Relaxed surfaces of CaSn3Ti4O12 (Pmmn)

Miller indices refer to the conventional cell with roughly a = 15.2 Å, b = 7.6 Å, c = 4.5 Å. A slab's termination, or an adsorbate's site, needn't be the most stable one. Unless it was free, the lattice is the bulk crystal's, which may come from another functional.

A (101) slab (6 Ca, 72 O, 18 Sn and 24 Ti atoms), relaxed in r2SCAN with the first 48 atoms held:
120
Lattice="7.4956 0 0 0 15.7492 0 0 0 29.0139" pbc="T T F"
Sn 1.874 11.131 11.917
O 1.874 5.238 12.12
Sn 1.874 15.494 12.06
O 0 7.109 12.175
O 3.748 7.109 12.175
O 5.622 8.981 12.229
Sn 5.622 14.474 12.29
Sn 5.622 3.088 12.432
Ca 1.874 2.954 12.84
O 1.874 9.082 12.765
Ti 3.789 8.799 13.014
Ti 7.454 8.799 13.014
O 3.84 10.784 12.975
O 7.404 10.784 12.975
O 0.459 0.96 13.23
O 3.289 0.96 13.23
O 5.622 12.679 13.443
O 1.874 12.28 13.814
Sn 1.874 6.001 14.112
Ti 3.789 12.361 14.183
Ti 7.454 12.361 14.183
O 0.459 4.329 14.335
O 3.289 4.329 14.335
O 0 14.219 14.507
O 3.748 14.219 14.507
O 4.207 8.359 14.679
O 7.037 8.359 14.679
Ti 0.041 0.328 14.831
Ti 3.707 0.328 14.831
Sn 5.622 6.687 14.902
O 5.622 0.409 15.2
O 1.874 0.01 15.571
O 4.207 11.728 15.784
O 7.037 11.728 15.784
O 0.092 1.905 16.038
O 3.656 1.905 16.038
Ti 0.041 3.89 16
Ti 3.707 3.89 16
O 5.622 3.607 16.249
Ca 5.622 9.735 16.174
Sn 1.874 9.601 16.582
Sn 1.874 13.964 16.724
O 1.874 3.708 16.785
O 0 5.579 16.839
O 3.748 5.579 16.839
O 5.622 7.45 16.894
Sn 5.622 12.944 16.954
Sn 5.622 1.557 17.096
O 0.708 9.812 6.851
O 5.479 10.521 7.102
Sn 1.446 8.13 7.79
Sn 5.667 0.23 8.143
Ti 7.065 10.422 8.053
Ti 4.133 10.616 8.309
O 3.041 9.21 8.372
Ca 1.945 4.647 8.453
O 3.287 2.859 8.588
O 0.32 2.972 8.569
O 3.52 12.315 8.552
Sn 5.98 4.151 8.717
O 0.117 12.022 8.787
O 5.701 14.02 8.786
O 0.01 8.909 9.201
O 4.047 0.177 9.542
Ti 7.493 13.676 9.51
Ti 3.665 13.854 9.506
O 1.828 14.17 9.548
O 7.214 0.24 9.622
O 0.076 5.49 9.621
O 3.454 5.673 9.676
O 5.297 10.226 9.677
Ti 0.165 1.973 10.045
Ti 3.647 2.009 10.013
O 5.653 2.457 10.071
Sn 5.717 8.144 10.125
O 1.888 1.497 10.772
O 4.157 13.346 11.162
O 7.072 13.316 11.223
O 0.117 3.385 11.445
O 3.653 3.398 11.425
Ti 0.036 5.406 11.393
Ti 3.686 5.436 11.353
Ca 5.63 11.343 11.585
O 5.646 5.082 11.681
O 1.898 7.607 17.333
Ca 1.882 1.346 17.429
Ti 3.784 7.282 17.621
O 3.864 9.304 17.569
O 7.401 9.291 17.589
Ti 7.434 7.253 17.661
O 3.324 15.122 17.791
O 0.41 15.091 17.852
O 5.636 11.191 18.242
Sn 1.969 4.544 18.889
O 1.905 10.231 18.943
Ti 3.913 10.715 18.969
Ti 7.395 10.68 19
O 1.55 2.463 19.337
O 7.202 7.016 19.338
O 3.823 7.198 19.393
O 3.466 12.449 19.392
O 0.299 12.512 19.472
O 5.576 14.268 19.466
Ti 7.412 14.583 19.508
Ti 3.745 14.762 19.503
O 3.757 3.779 19.813
O 3.864 0.667 20.227
O 1.954 14.417 20.228
Sn 2.232 8.538 20.297
O 4.068 9.717 20.445
O 7.035 9.829 20.426
O 7.268 0.374 20.462
O 6.789 3.479 20.642
Ca 5.693 8.042 20.561
Ti 0.385 2.073 20.705
Sn 1.919 12.459 20.87
Ti 3.317 2.267 20.961
Sn 5.194 4.559 21.224
O 1.731 2.168 21.911
O 4.456 2.876 22.162

A (201) slab (6 Ca, 72 O, 18 Sn and 24 Ti atoms), relaxed in r2SCAN:
120
Lattice="7.4956 0 0 0 17.898 0 0 0 28.7167" pbc="T T F"
O 4.151 11.274 7.89
O 7.092 11.274 7.89
Sn 5.622 12.646 7.92
O 3.811 8.349 8.6
O 7.432 8.349 8.6
O 5.622 0.914 8.721
Sn 1.874 3.899 8.724
O 1.874 0.746 8.924
Ti 3.821 10.1 9.188
Ti 7.422 10.1 9.188
Ti 3.784 1.003 9.387
Ti 7.459 1.003 9.387
Sn 5.622 7.609 9.486
Ca 1.874 7.504 9.644
O 1.874 9.859 9.648
O 0.531 5.344 9.676
O 3.216 5.344 9.676
O 5.622 9.751 9.832
O 0.148 2.688 9.997
O 3.6 2.688 9.997
O 0.082 11.381 10.721
O 3.666 11.381 10.721
O 5.622 13.397 10.712
O 4.155 0.004 10.828
O 7.088 0.004 10.828
Ca 5.622 15.805 10.781
Sn 1.874 15.511 11.031
Ti 0.007 4.416 11.071
Ti 3.741 4.416 11.071
O 5.622 4.214 11.349
O 1.874 13.399 11.349
Ti 3.851 12.996 11.535
Ti 7.392 12.996 11.535
O 1.874 3.8 11.637
O 0.413 8.352 11.553
O 3.334 8.352 11.553
Sn 1.874 10.255 11.765
O 3.845 15.04 11.926
O 7.398 15.04 11.926
Sn 5.622 0.839 12.225
Sn 1.874 1.79 12.42
O 0.061 5.566 12.559
O 3.687 5.566 12.559
Sn 5.622 10.56 12.83
O 5.622 16.722 12.899
Ti 0.055 7.58 13.064
Ti 3.693 7.58 13.064
O 4.237 12.333 13.13
O 7.006 12.333 13.13
O 1.874 16.221 13.131
O 5.622 7.16 13.234
Ti 3.777 16.206 13.525
Ti 7.467 16.206 13.525
Sn 5.622 5.038 13.609
O 1.874 7.126 13.71
O 0.458 2.71 13.804
O 3.289 2.71 13.804
Ca 1.874 4.747 13.854
O 0 0 14.358
O 3.748 0 14.358
O 0 8.949 14.358
O 3.748 8.949 14.358
Ca 5.622 13.151 14.863
O 4.206 15.188 14.913
O 7.037 15.188 14.913
O 5.622 10.772 15.006
Sn 1.874 12.86 15.108
Ti 0.029 1.692 15.191
Ti 3.719 1.692 15.191
O 1.874 10.738 15.482
O 5.622 1.677 15.586
O 0.489 5.565 15.587
O 3.258 5.565 15.587
Ti 3.803 10.318 15.652
Ti 7.441 10.318 15.652
O 1.874 1.176 15.818
Sn 1.874 7.338 15.887
O 3.808 12.332 16.158
O 7.435 12.332 16.158
Sn 5.622 16.108 16.297
Sn 1.874 17.059 16.492
O 0.097 2.858 16.791
O 3.65 2.858 16.791
Sn 5.622 7.643 16.952
O 5.622 14.098 17.08
Ti 0.104 4.902 17.182
Ti 3.644 4.902 17.182
O 4.161 9.546 17.164
O 7.082 9.546 17.164
O 5.622 4.499 17.368
O 1.874 13.684 17.367
Ti 3.755 13.482 17.646
Ti 7.489 13.482 17.646
Sn 5.622 2.387 17.686
Ca 1.874 2.093 17.935
O 0.407 17.894 17.889
O 3.341 17.894 17.889
O 1.874 4.501 18.004
O 3.83 6.517 17.996
O 7.414 6.517 17.996
O 3.895 15.21 18.72
O 7.348 15.21 18.72
O 1.874 8.147 18.885
O 4.279 12.554 19.041
O 6.964 12.554 19.041
O 5.622 8.039 19.068
Ca 5.622 10.394 19.073
Sn 1.874 10.289 19.231
Ti 0.036 16.895 19.33
Ti 3.711 16.895 19.33
Ti 0.073 7.798 19.529
Ti 3.675 7.798 19.529
O 5.622 17.152 19.793
Sn 5.622 13.999 19.993
O 1.874 16.984 19.995
O 0.063 9.549 20.116
O 3.684 9.549 20.116
Sn 1.874 5.252 20.797
O 0.404 6.624 20.827
O 3.344 6.624 20.827
